Relaxed structures: amorphous SiO2/HfO2 with an oxide layer of 75% Ge and 25% W

Each slab has the added oxide between SiO2 below and HfO2 above. Learned potentials melted, quenched and relaxed it. DFT then relaxed only its middle, for up to 12 steps.

A slab (Ge6Hf24O114Si24W2), relaxed in r2SCAN:
170
Lattice="10.5 0 0 0 10.5 0 0 0 29" pbc="T T F"
O 7.251 0.693 5.006
O 0.292 7.362 5.037
O 4.544 0.043 5.089
O 9.718 9.804 5.122
O 3.735 7.748 5.231
O 1.915 9.595 5.161
O 5.562 2.706 5.479
O 0.119 4.393 5.454
Si 5.759 1.071 5.643
Si 0.486 8.895 5.606
Si 3.477 9.357 5.612
Si 8.717 0.44 5.737
O 9.642 1.796 5.736
O 4.323 5.068 5.736
Si 0.344 5.976 5.933
Si 3.5 6.407 6.193
Si 10.071 3.192 6.448
Si 5.507 4.121 6.351
O 1.92 6.02 6.41
O 6.832 5.11 6.483
O 9.479 6.137 6.862
O 5.866 0.78 7.239
O 8.721 3.647 7.213
O 0.529 8.757 7.24
O 3.595 9.379 7.24
O 8.28 10.356 7.209
Si 8.234 5.179 7.35
O 4.152 6.838 7.62
O 6.113 8.684 7.625
O 0.654 3.058 7.665
O 5.189 3.599 7.859
Si 6.819 10.139 7.892
Si 4.563 8.34 8.044
O 0.574 0.648 8.236
Si 0.458 9.596 8.612
O 7.768 5.439 8.875
Si 0.353 2.086 8.962
Si 4.317 3.013 9.072
O 7.142 0.153 9.396
O 3.145 4.045 9.391
O 9.691 9.093 9.531
O 9.352 1.826 9.57
O 7.08 2.893 9.63
O 4.567 8.531 9.64
O 1.737 9.304 9.602
O 4.465 1.666 9.76
Si 7.831 1.516 9.986
O 1.25 2.649 10.132
Si 7.286 4.436 10.067
O 5.815 4.825 10.608
Si 2.115 4.081 10.72
O 0.701 4.986 10.669
Si 9.627 8.473 11.04
O 8.52 4.457 11.121
O 9.42 6.882 11.054
Si 4.683 8.6 11.246
Si 1.832 9.513 11.21
O 3.036 5.449 11.366
Si 9.841 5.378 11.404
O 7.673 1.163 11.588
O 1.786 0.55 11.656
Ge 4.697 5.556 11.751
O 0.5 8.809 11.83
O 3.186 8.87 11.799
O 8.341 9.081 11.806
O 5.742 9.723 11.77
O 5.222 7.215 11.869
O 2.419 3.22 12.141
Si 7.232 10.183 12.121
Si 1.649 1.866 12.537
O 0.038 2.199 12.762
O 10.007 5.128 13.032
O 5.149 4.894 13.32
O 5.616 2.189 13.662
Ge 9.938 3.529 13.665
O 7.34 0.002 13.778
O 2.179 1.439 14.037
O 8.342 2.994 14.218
W 7.04 1.697 14.421
O 3.962 9.013 14.637
O 3.184 5.972 14.731
Si 4.473 4.934 14.774
Ge 2.944 7.663 15.015
O 1.295 8.124 15.067
O 0.384 3.693 15.155
O 3.855 3.517 15.273
Ge 2.907 2.075 15.439
O 5.558 5.405 15.892
O 6.098 8.889 16.084
O 9.448 8.996 16.115
O 6.669 1.582 16.153
O 3.702 0.686 16.263
Ge 4.454 9.422 16.358
O 0.117 6.147 16.515
W 0.691 4.513 16.784
O 3.304 7.904 16.818
O 1.933 2.444 16.887
Hf 0.621 8.353 16.9
Hf 7.796 8.61 16.984
Hf 6.3 5.427 17.719
O 7.934 6.676 17.701
O 2.078 5 17.845
O 7.26 3.675 17.905
O 1.456 10.024 17.941
O 7.465 10.262 17.956
O 10.128 3.932 18.069
O 4.518 9.949 18.134
Hf 2.902 1.089 18.294
Hf 6.625 1.672 18.316
O 4.65 2.071 18.532
O 4.586 4.848 18.539
O 5.242 7.279 18.561
Hf 3.303 6.653 18.697
O 1.362 7.498 18.663
O 9.358 8.422 18.827
O 8.387 1.663 19.261
Ge 8.391 6.91 19.517
O 2.48 2.76 19.614
Hf 1.097 4.171 19.844
Hf 5.192 8.964 19.798
Hf 8.402 10.095 19.789
Hf 8.309 3.638 19.879
O 7.172 5.572 19.916
Hf 1.453 9.227 19.851
Hf 4.417 3.542 19.955
O 7.188 8.255 19.961
O 3.319 8.135 20.089
O 2.866 0.196 20.17
O 6.358 2.969 20.183
O 9.78 5.832 20.152
O 6.39 0.205 20.251
O 2.908 5.348 20.327
O 10.28 10.466 20.331
O 10.139 3.121 20.502
O 1.304 4.322 21.926
O 4.803 4.32 21.924
O 8.3 4.323 21.927
O 1.305 9.573 21.923
O 4.802 9.569 21.925
O 8.3 9.572 21.922
O 1.304 1.599 22.119
O 4.802 1.596 22.119
O 8.302 1.598 22.118
O 1.302 6.847 22.117
O 4.802 6.845 22.119
O 8.302 6.847 22.118
Hf 3.052 0.482 22.41
Hf 6.552 0.482 22.409
Hf 10.052 0.485 22.406
Hf 3.051 5.731 22.407
Hf 6.551 5.731 22.41
Hf 10.051 5.733 22.41
Hf 1.304 3.067 23.51
Hf 4.803 3.066 23.508
Hf 8.302 3.067 23.509
Hf 1.303 8.318 23.506
Hf 4.803 8.315 23.508
Hf 8.302 8.318 23.506
O 3.052 1.917 23.937
O 6.553 1.917 23.935
O 10.052 1.919 23.934
O 3.053 4.358 23.881
O 6.55 4.358 23.882
O 10.052 4.361 23.883
O 3.051 7.167 23.932
O 6.552 7.167 23.935
O 10.052 7.17 23.934
O 3.051 9.608 23.882
O 6.553 9.608 23.881
O 10.051 9.611 23.875

A slab (Ge6Hf24O114Si24W2), relaxed in r2SCAN:
170
Lattice="10.5 0 0 0 10.5 0 0 0 29" pbc="T T F"
O 6.674 5.241 5.004
O 9.338 4.465 5.145
O 5.724 2.921 5.248
O 8.583 6.984 5.234
O 5.652 0.36 5.378
O 0.932 2.723 5.521
O 3.814 4.537 5.459
O 0.122 8.522 5.476
O 7.84 9.416 5.472
Si 8.158 5.497 5.634
O 5.369 8.294 5.624
O 1.144 0.239 5.719
Si 5.435 4.437 5.703
O 3.397 1.702 5.811
O 3.029 6.829 5.84
Si 9.041 8.372 5.89
Si 5.002 1.686 5.994
Si 6.322 9.556 6.038
Si 0.051 3.935 6.099
Si 1.845 1.586 6.221
O 1.177 5.092 6.321
Si 1.333 9.261 6.323
Si 2.759 5.348 6.422
O 2.973 9.179 6.365
Si 4.019 7.942 6.456
O 5.596 4.886 7.265
O 8.157 5.403 7.261
O 5.412 1.902 7.54
O 9.838 3.473 7.493
O 8.956 8.503 7.512
O 6.14 9.698 7.656
O 1.737 1.59 7.841
O 4.577 7.365 7.893
O 0.969 8.95 7.879
O 3.217 5.222 8.005
Si 8.679 4.283 8.312
Si 4.744 5.787 8.318
Si 9.995 9.21 8.524
O 9.903 0.354 8.574
O 7.448 3.324 8.77
Si 6.22 2.297 8.892
Si 0.753 1.162 9.106
Si 5.809 10.007 9.175
O 6.627 0.877 9.54
O 4.236 10.252 9.473
O 9.254 5.037 9.588
O 5.304 5.737 9.801
O 1.697 0.225 10.049
O 5.391 3.136 10.011
O 9.779 8.609 10.029
O 6.363 8.746 10.006
O 0.114 2.296 10.092
Si 3.171 10.493 10.683
Si 5.752 4.544 10.797
Si 8.873 5.125 11.158
O 7.254 4.887 11.296
O 3.568 1.409 11.421
O 8.505 1.599 11.628
Si 9.949 2.386 11.588
Si 9.453 8.146 11.567
Si 6.41 8.76 11.619
O 3.131 9.115 11.571
O 9.467 6.523 11.67
O 9.637 3.939 11.938
O 4.691 4.368 12.003
O 7.922 8.483 12.056
O 6.06 10.283 12.067
O 5.309 7.74 12.213
Ge 4.275 2.668 12.401
Ge 7.127 1.061 12.62
O 0.573 1.878 12.632
Si 3.753 8.029 12.642
O 10.294 8.91 12.705
O 2.997 6.575 12.811
O 5.918 2.293 12.949
O 2.847 3.385 13.296
Ge 2.815 5.158 13.872
O 7.955 0.442 13.999
O 3.771 8.793 14.048
O 3.047 0.91 14.052
Ge 1.543 1.827 14.087
Hf 9.367 9.656 14.363
O 1.306 5.354 14.71
O 0.455 0.586 14.873
Si 3.682 10.14 14.923
O 4.17 5.128 15.013
O 8.563 8.037 15.109
O 5.236 0.118 15.235
O 1.422 2.965 15.434
O 5.401 2.845 15.732
O 9.507 5.442 15.668
O 6.616 5.883 15.805
W 0.334 4.387 16.183
O 2.878 9.816 16.228
W 5.455 4.628 16.291
O 9.694 2.7 16.378
O 9.296 10.195 16.392
Ge 5.567 1.238 16.514
Ge 10.439 1.043 16.585
Hf 8.243 7.005 16.668
O 1.503 5.075 17.404
O 7.045 1.196 17.458
O 6.69 4.067 17.605
O 6.974 8.283 17.622
O 1.316 0.889 17.654
O 4.385 5.048 17.718
O 4.422 0.969 17.827
O 9.48 8.009 17.92
O 9.618 4.512 17.96
O 1.713 8.079 18.07
O 4.217 8.093 18.148
Hf 2.875 9.81 18.244
Hf 8.335 2.898 18.323
Hf 8.303 9.768 18.282
O 9.407 1.147 18.365
Hf 2.92 6.503 18.414
O 6.662 6.258 19.412
Hf 5.742 8.035 19.451
Hf 5.485 1.167 19.63
Hf 0.542 1.275 19.641
O 1.459 2.989 19.558
Hf 5.608 4.555 19.598
Hf 0.329 4.655 19.637
Hf 0.244 8.022 19.577
O 6.723 9.93 19.568
O 6.85 2.796 19.71
O 1.576 6.275 19.824
O 1.484 9.963 19.755
O 4.35 2.876 20.024
O 4.199 6.264 20.006
O 9.4 9.642 19.983
O 4.173 10.002 19.975
O 9.445 2.979 20.052
O 9.589 6.372 20.099
O 0.139 1.111 21.684
O 5.387 1.102 21.68
O 0.133 4.619 21.681
O 5.381 4.605 21.675
O 0.141 8.125 21.691
O 5.389 8.101 21.682
O 2.858 1.109 21.876
O 8.108 1.109 21.88
O 2.852 4.608 21.867
O 8.105 4.615 21.874
O 2.859 8.111 21.879
O 8.111 8.114 21.886
Hf 3.968 2.859 22.156
Hf 9.218 2.864 22.161
Hf 3.972 6.358 22.158
Hf 9.223 6.364 22.17
Hf 3.974 9.859 22.163
Hf 9.227 9.864 22.175
Hf 1.385 1.112 23.269
Hf 6.634 1.107 23.267
Hf 1.384 4.612 23.264
Hf 6.63 4.608 23.263
Hf 1.39 8.114 23.274
Hf 6.635 8.106 23.271
O 0.084 2.871 23.635
O 5.333 2.859 23.633
O 0.092 6.368 23.644
O 5.337 6.351 23.636
O 5.338 9.855 23.64
O 2.528 2.863 23.686
O 7.775 2.86 23.686
O 2.534 6.358 23.685
O 7.78 6.356 23.695
O 0.09 9.871 23.655
O 2.533 9.864 23.691
O 7.78 9.86 23.697

A slab (Ge6Hf24O114Si24W2), relaxed in r2SCAN:
170
Lattice="10.5 0 0 0 10.5 0 0 0 29" pbc="T T F"
O 9.456 5.36 5.019
O 6.75 5.894 5.04
O 4.896 7.964 5.014
O 4.37 0.25 5.315
O 0.571 7.324 5.315
O 1.628 4.806 5.401
O 2.514 9.02 5.416
O 4.18 5.397 5.472
Si 5.356 6.507 5.633
Si 4.083 9.208 5.739
O 6.089 2.103 5.781
O 3.513 2.834 5.76
Si 8.049 5.33 5.845
Si 0.357 5.767 5.754
O 0.042 10.028 5.769
Si 1.043 8.726 5.975
Si 4.574 1.642 6.133
Si 3.06 4.377 6.073
O 7.927 3.803 6.354
O 8.487 1.21 6.55
Si 7.349 2.369 6.762
Si 9.803 0.37 6.973
O 8.207 6.273 7.166
O 5.62 6.753 7.216
O 4.476 9.098 7.319
O 0.142 5.611 7.375
O 1.114 8.47 7.567
O 4.504 1.344 7.737
O 0.369 1.413 7.677
O 2.906 4.525 7.697
O 9.441 9.755 8.101
Si 4.758 7.742 8.153
O 6.78 2.412 8.298
Si 9.351 6.058 8.28
O 3.315 7.041 8.32
Si 0.017 8.71 8.725
Si 3.167 5.536 8.898
Si 5.535 1.574 8.966
O 9.795 7.358 9.171
Si 0.863 0.884 9.254
O 5.833 8.081 9.328
O 8.717 5.032 9.352
O 6.214 0.204 9.487
O 4.624 5.356 9.6
O 2.405 1.13 9.699
O 0.725 9.785 9.727
O 2.024 5.397 10.033
O 10.405 1.779 10.18
O 4.678 2.18 10.239
Si 5.886 9.37 10.319
O 8.151 2.974 10.825
Si 8.097 4.597 10.782
O 4.31 9.442 10.788
Si 3.262 1.739 10.946
Si 5.111 5.576 11.135
O 6.54 4.895 11.153
Si 9.317 1.994 11.329
O 2.289 2.941 11.444
Si 2.359 5.681 11.606
O 6.931 9.258 11.567
O 2.405 7.304 11.737
O 8.783 0.573 11.822
O 5.235 7.081 11.767
Ge 3.886 8.193 11.932
O 3.825 5.048 11.994
O 8.917 5.313 11.964
O 3.551 0.958 12.368
O 10.047 2.812 12.543
O 1.25 5.095 12.62
Si 7.58 10.335 12.621
Ge 1.193 3.346 12.723
O 6.448 0.894 13.033
O 3.723 9.025 13.418
Si 3.396 0.079 13.734
Hf 8.547 4.942 13.855
O 7.298 3.495 13.976
O 8.235 9.714 14.005
O 1.889 0.246 14.299
O 1.563 2.809 14.302
O 4.307 3.344 14.29
Hf 6.025 2.135 14.509
O 7.651 6.516 14.576
O 4.455 0.377 14.992
O 10.019 1.144 15.034
Si 1.113 1.449 15.096
O 10.08 4.755 15.063
O 2.707 5.465 15.259
Ge 8.652 0.146 15.449
W 4.093 4.377 15.738
O 7.261 1.161 15.836
O 5.284 5.761 15.758
O 5.993 8.483 15.764
Ge 6.661 6.845 15.944
O 3.028 8.592 15.882
Hf 0.833 5.88 15.966
O 10.157 7.439 16.285
O 5.711 3.114 16.385
W 4.413 9.359 16.479
O 1.627 1.742 16.552
O 9.008 9.83 16.976
O 3.246 3.562 17.056
O 7.455 6.239 17.391
O 3.674 0.144 17.679
Ge 9.651 8.328 17.674
O 1.016 5.363 17.772
Hf 6.6 2.089 17.852
O 4.662 8.223 17.885
O 8.613 2.021 17.984
O 6.324 0.03 18.135
Hf 2.507 2.051 18.322
O 0.884 0.518 18.47
O 4.452 5.534 18.535
Ge 10.008 1.585 18.846
O 4.686 2.19 18.844
O 0.498 8.334 18.775
O 8.389 8.103 18.929
O 0.548 2.953 19.123
O 6.795 3.844 19.067
Hf 7.776 5.63 19.258
Hf 4.4 7.25 19.607
Hf 4.623 10.491 19.598
O 2.786 3.652 19.711
Hf 1.13 4.92 19.674
Hf 7.526 9.798 19.711
Hf 4.742 4.1 19.767
O 3.16 8.89 19.837
Hf 1.375 9.679 19.862
O 9.662 5.678 20.029
O 5.869 8.812 20.1
O 9.46 0.524 20.166
O 2.748 0.864 20.183
O 6.332 0.935 20.338
O 6.138 6.162 20.275
O 2.629 6.267 20.279
O 0.941 4.839 21.867
O 4.448 4.84 21.869
O 7.941 4.836 21.87
O 0.941 10.089 21.866
O 4.451 10.089 21.868
O 7.942 10.087 21.871
O 0.94 2.112 22.059
O 4.443 2.114 22.061
O 7.94 2.112 22.067
O 0.943 7.363 22.059
O 4.445 7.364 22.062
O 7.943 7.362 22.064
Hf 2.693 1 22.35
Hf 6.191 0.996 22.356
Hf 9.69 0.997 22.353
Hf 2.693 6.249 22.35
Hf 6.194 6.247 22.354
Hf 9.692 6.248 22.352
Hf 0.942 3.583 23.448
Hf 0.944 8.833 23.449
Hf 4.443 3.583 23.451
Hf 7.941 3.583 23.454
Hf 4.446 8.833 23.451
Hf 7.944 8.832 23.453
O 2.691 4.876 23.82
O 6.192 4.873 23.828
O 9.691 4.875 23.825
O 2.694 10.126 23.819
O 6.193 10.123 23.829
O 9.693 10.125 23.826
O 2.69 2.436 23.875
O 6.189 2.433 23.881
O 9.693 2.435 23.878
O 2.693 7.686 23.876
O 6.194 7.682 23.88
O 9.695 7.685 23.877

A slab (Ge6Hf24O114Si24W2), relaxed in r2SCAN:
170
Lattice="10.5 0 0 0 10.5 0 0 0 30" pbc="T T F"
O 3.771 7.743 5.444
O 9.585 5.311 5.547
O 9.933 0.17 5.722
O 9.465 2.635 5.67
O 1.26 6.575 5.721
O 5.697 9.625 5.724
O 1.648 9.165 5.821
O 7.476 1.032 6.084
Si 2.315 7.725 6.14
O 9.752 8.157 6.1
O 6.062 6.858 6.215
Si 5.131 8.196 6.231
Si 10.224 6.617 6.285
Si 9.016 1.282 6.438
O 4.958 1.707 6.421
Si 0.182 9.459 6.437
Si 6.038 0.501 6.547
Si 9.757 3.975 6.475
O 5.662 4.224 6.789
O 0.708 3.971 7.192
Si 4.71 3.021 7.359
O 3.136 3.356 7.387
Si 5.891 5.716 7.389
O 8.655 4.036 7.664
O 2.402 7.455 7.75
O 4.741 8.423 7.801
O 9.818 6.382 7.857
O 0.458 9.829 8.013
O 6.136 0.165 8.107
O 9.345 1.273 8.059
Si 1.774 3.389 8.257
O 4.539 5.926 8.28
O 7.151 5.95 8.378
Si 8.667 5.42 8.498
Si 3.788 7.325 8.557
O 1.317 1.88 8.688
Si 0.189 0.711 8.847
O 5.104 2.772 8.903
O 8.214 9.622 9.395
Si 6.777 10.336 9.513
O 1.86 4.301 9.581
O 9.043 5.416 10.045
O 3.816 7.641 10.166
O 10.391 0.162 10.348
O 6.818 1.294 10.258
O 5.859 9.283 10.306
Si 5.579 2.357 10.38
Si 9.275 9.48 10.621
O 9.85 7.98 10.662
Si 1.297 4.383 11.107
Si 9.725 6.426 11.124
O 4.412 1.592 11.235
Si 4.742 8.534 11.165
O 0.024 3.359 11.275
O 5.93 3.636 11.314
O 0.736 5.889 11.387
O 3.921 9.687 11.943
O 8.442 9.771 11.977
O 2.419 3.993 12.173
Si 4.66 0.54 12.448
O 8.803 1.78 12.405
O 8.771 6.286 12.406
O 5.479 7.801 12.424
Si 10.133 2.639 12.672
O 6.257 0.536 12.817
Si 7.905 0.514 12.864
Si 5.833 3.871 12.927
O 5.976 5.507 13.194
O 0.931 1.994 13.333
O 7.238 3.495 13.603
O 4.56 3.394 13.718
O 3.818 0.906 13.79
O 9.766 3.915 13.761
Si 5.737 7.006 13.777
Hf 2.626 2.936 13.867
Hf 8.072 5.26 13.887
O 1.759 9.691 14.241
O 8.315 0.24 14.374
O 7.186 7.201 14.548
O 4.559 7.071 14.893
O 1.828 4.446 14.982
Ge 0.153 4.612 15.196
O 9.644 6.086 15.199
W 2.845 10.464 15.296
O 2.4 1.65 15.683
O 4.43 9.537 15.969
Ge 8.3 0.22 16.087
O 7.489 5.063 16.053
Hf 8.141 7.135 16.431
O 9.996 3.603 16.497
Ge 4.593 7.856 16.463
O 7.779 9.118 16.483
O 10.002 0.287 16.608
O 7.607 1.756 16.592
O 2.03 9.707 16.868
Hf 8.172 3.533 17.08
O 10.04 7.842 17.221
Ge 0.367 9.439 17.226
O 6.099 7.335 17.265
O 3.233 7.369 17.545
O 8.293 6.284 18.524
O 0.528 9.306 19.007
O 8.625 3.44 19.09
O 1.592 3.885 19.125
O 8.664 0.846 19.157
O 4.225 3.035 19.194
O 4.644 6.045 19.182
O 4.66 8.602 19.229
O 1.406 6.732 19.317
O 8.107 8.634 19.307
Hf 6.467 7.382 19.354
Hf 9.824 7.477 19.351
O 0.971 1.496 19.484
W 3.212 7.223 19.451
Ge 2.6 2.446 19.648
Ge 9.752 2.005 19.872
O 3.046 0.699 20.367
O 6.326 0.561 20.61
Hf 4.783 4.404 20.58
Hf 8.182 4.677 20.625
O 6.576 5.829 20.601
Hf 1.239 4.962 20.679
O 9.859 5.868 20.671
Hf 4.742 10.029 20.713
Hf 8.106 10.119 20.661
Hf 1.091 10.189 20.699
O 3.076 5.902 20.905
O 2.818 8.544 20.898
O 9.986 3.331 21.106
O 6.467 3.409 21.138
O 6.348 8.535 21.132
O 10.006 8.597 21.134
O 2.841 3.357 21.222
O 9.9 0.699 21.254
O 1.177 4.484 22.763
O 4.682 4.483 22.756
O 8.181 4.484 22.759
O 1.182 9.735 22.773
O 4.684 9.736 22.773
O 8.185 9.738 22.774
O 1.181 1.957 22.96
O 4.681 1.956 22.959
O 8.181 1.957 22.967
O 1.183 7.209 22.96
O 4.683 7.209 22.956
O 8.182 7.211 22.961
Hf 2.931 3.073 23.243
Hf 6.431 3.072 23.245
Hf 9.93 3.075 23.249
Hf 2.933 8.326 23.254
Hf 6.432 8.327 23.253
Hf 9.933 8.327 23.255
Hf 1.181 5.737 24.347
Hf 4.681 5.736 24.341
Hf 8.18 5.736 24.345
Hf 1.181 0.491 24.355
Hf 4.681 0.49 24.356
Hf 8.181 0.489 24.36
O 2.932 4.444 24.712
O 6.43 4.442 24.714
O 9.928 4.444 24.72
O 2.931 9.697 24.727
O 6.433 9.694 24.729
O 9.934 9.696 24.73
O 2.931 1.64 24.777
O 6.428 1.637 24.781
O 9.932 1.639 24.781
O 2.933 6.885 24.774
O 6.429 6.883 24.774
O 9.931 6.884 24.775

A slab (Ge6Hf24O114Si24W2), relaxed in r2SCAN:
170
Lattice="10.5 0 0 0 10.5 0 0 0 30" pbc="T T F"
O 0.125 0.099 5.393
O 0.422 7.996 5.45
O 2.744 9.601 5.6
O 8.546 9.056 5.696
O 8.246 1.367 5.817
Si 1.164 9.407 5.858
O 7.656 3.997 6.001
O 8.871 6.288 5.96
Si 9.131 0.048 6.099
Si 9.46 7.758 6.18
O 4.395 0.877 6.549
O 6.388 6.367 6.537
O 4.925 8.612 6.614
Si 7.702 5.45 6.736
Si 7.792 2.586 6.807
Si 3.871 9.848 6.784
O 3.899 6.18 7.257
Si 5.206 7.167 7.297
O 3.931 3.467 7.361
O 6.352 2.299 7.46
O 1.158 9.436 7.47
Si 4.771 2.083 7.593
O 9.299 10.493 7.729
O 9.624 7.905 7.816
O 8.867 2.793 8.018
Si 3.706 4.853 8.193
O 7.91 5.144 8.341
Si 10.282 9.322 8.276
O 3.472 9.816 8.372
O 2.251 5.004 8.891
O 5.641 7.363 8.862
O 4.45 1.598 9.106
Si 8.786 3.986 9.129
O 10.258 4.554 9.385
O 4.716 5.062 9.479
Si 4.145 0.099 9.604
O 0.028 9.275 9.865
Si 1.219 4.523 10.047
Si 5.119 6.516 10.131
O 5.486 9.849 10.137
O 8.146 3.599 10.544
O 8.14 9.94 10.532
O 1.53 3.018 10.606
O 3.108 0.25 10.795
O 6.587 1.542 10.777
O 10.215 1.121 10.857
O 3.902 7.305 10.892
Si 9.686 10.101 10.963
Si 6.698 10.456 11.019
O 1.224 5.484 11.341
O 6.252 6.321 11.278
Si 7.148 2.818 11.543
Si 0.741 2.083 11.667
O 5.963 3.83 11.955
Si 2.853 0.153 12.377
Si 6.247 5.298 12.525
Ge 3.502 7.805 12.528
O 9.893 9.64 12.493
O 2.35 9.128 12.605
O 6.564 10.094 12.577
O 1.72 1.248 12.655
O 10.333 2.96 12.655
Si 1.143 5.991 12.868
O 0.008 7.15 12.928
O 7.745 2.324 12.95
O 4.171 0.402 13.282
O 7.682 5.396 13.316
O 2.602 6.553 13.274
O 4.863 8.358 13.495
O 5.072 5.625 13.595
Si 9.859 8.466 13.58
Si 5.404 9.901 13.682
Ge 9.216 2.356 13.847
O 0.807 4.955 14.035
O 8.307 8.087 13.952
Ge 7.918 6.54 14.61
O 9.332 0.962 14.861
O 0.078 8.823 15.004
O 5.988 10.226 15.131
O 9.385 3.435 15.23
Si 5.019 5.839 15.195
O 6.471 6.48 15.599
O 3.833 6.781 15.736
Hf 0.184 4.898 15.887
O 4.907 4.448 15.993
O 8.975 6.179 15.991
O 0.998 6.823 16.369
O 1.212 1.788 16.605
Hf 9.746 1.796 16.694
O 2.132 4.569 16.717
O 7.121 3.124 16.761
Ge 6.185 9.861 16.835
Ge 2.595 6.269 16.858
W 0.176 8.716 16.875
O 7.24 8.479 16.951
O 9.785 10.21 17.147
O 4.422 2.355 17.408
O 1.757 9.186 17.426
O 4.592 9.569 17.439
W 5.684 3.626 17.53
O 10.269 3.745 17.505
O 6.869 0.666 17.756
Hf 7.751 6.769 17.784
Hf 2.396 2.543 17.951
O 5.935 5.561 18.121
O 9.834 7.712 18.213
O 3.024 7.088 18.344
O 9.005 1.807 18.66
O 2.818 0.768 18.91
O 8.436 5.064 18.946
Hf 3.365 9.304 18.894
O 3.41 4.326 19.059
O 6.257 3.222 19.371
Hf 9.905 3.564 19.441
O 0.994 2.278 19.469
Hf 4.483 6.169 19.532
O 7.675 7.806 19.479
Hf 7.241 1.373 19.559
O 4.833 8.139 19.733
O 0.809 4.826 20.15
O 0.629 9.588 20.227
Hf 9.7 8.188 20.436
O 6.211 10.392 20.359
Ge 2.407 4.394 20.642
Hf 1.75 0.76 20.713
Hf 7.427 4.848 20.672
O 8.433 2.991 20.911
O 6.009 6.195 20.853
Hf 6.443 8.526 20.907
O 3.193 9.894 20.966
O 2.847 2.756 21.138
O 3.191 5.963 21.053
O 8.501 9.542 21.094
O 8.806 6.293 21.151
O 4.897 1.031 22.687
O 10.149 1.032 22.699
O 4.897 4.538 22.692
O 10.148 4.535 22.7
O 4.896 8.031 22.689
O 10.149 8.029 22.699
O 2.37 1.031 22.885
O 7.621 1.032 22.889
O 2.367 4.535 22.88
O 7.622 4.533 22.889
O 2.367 8.028 22.886
O 7.621 8.033 22.892
Hf 3.486 2.784 23.167
Hf 8.739 2.782 23.18
Hf 3.487 6.282 23.172
Hf 8.739 6.284 23.183
Hf 3.485 9.78 23.169
Hf 8.737 9.782 23.181
Hf 0.904 1.03 24.28
Hf 6.147 1.031 24.274
Hf 0.905 4.531 24.281
Hf 6.151 4.532 24.277
Hf 0.902 8.029 24.284
Hf 6.146 8.032 24.278
O 4.854 2.783 24.641
O 4.854 9.783 24.642
O 2.051 2.784 24.696
O 7.295 2.782 24.701
O 10.109 2.782 24.654
O 2.051 6.277 24.703
O 4.853 6.291 24.65
O 7.295 6.28 24.705
O 10.106 6.288 24.66
O 2.052 9.779 24.702
O 7.296 9.782 24.705
O 10.11 9.783 24.653
